Relaxed structures: I4/mmm MoSi2(001) on Fm-3m Cu(100)

5 cells of MoSi2(001) on 8 of Cu(100), with [2-10] along [001]; the film is strained by −0.2% and −0.2% in the plane and +0.3% along its normal. The learned potential PET-MAD placed the film on the substrate, for up to three pairs of terminations. DFT then relaxed up to 6 Å on each side of the interface, with the rest of the substrate held and the rest of the film rigid, and the same atoms of each slab alone.

The strained slab of I4/mmm MoSi2(001) alone (15 Mo and 30 Si atoms), relaxed in r2SCAN+rVV10:
45
Lattice="5.0479 5.0479 0 -5.0479 5.0479 0 0 0 24" pbc="T T F"
Si -1.252 1.26 6.917
Si 2.786 3.279 6.917
Si -0.243 4.289 6.916
Si -3.271 5.298 6.917
Si 0.767 7.317 6.916
Mo 0.767 2.269 8.109
Mo -2.262 3.279 8.109
Mo 1.776 5.298 8.109
Mo -1.252 6.308 8.109
Mo -0.243 9.336 8.109
Si -1.252 1.26 9.402
Si 2.786 3.279 9.402
Si -0.243 4.289 9.402
Si -3.271 5.298 9.402
Si 0.767 7.317 9.402
Si 0.767 2.27 10.708
Si -2.262 3.279 10.708
Si 1.777 5.298 10.708
Si -1.252 6.308 10.708
Si -0.243 9.337 10.708
Mo -1.252 1.26 12.003
Mo 2.786 3.279 12.003
Mo -0.242 4.289 12.003
Mo -3.271 5.298 12.003
Mo 0.767 7.318 12.003
Si 0.767 2.27 13.275
Si -2.262 3.28 13.275
Si 1.776 5.299 13.275
Si -1.252 6.308 13.275
Si -0.243 9.337 13.275
Si -1.251 1.259 14.58
Si 2.787 3.278 14.58
Si -0.242 4.287 14.58
Si -3.271 5.297 14.58
Si 0.768 7.316 14.58
Mo 0.767 2.267 15.836
Mo -2.262 3.277 15.836
Mo 1.777 5.296 15.836
Mo -1.252 6.306 15.836
Mo -0.242 9.334 15.836
Si -1.25 1.258 17.078
Si 2.788 3.278 17.078
Si -0.24 4.287 17.078
Si -3.269 5.297 17.078
Si 0.769 7.316 17.078
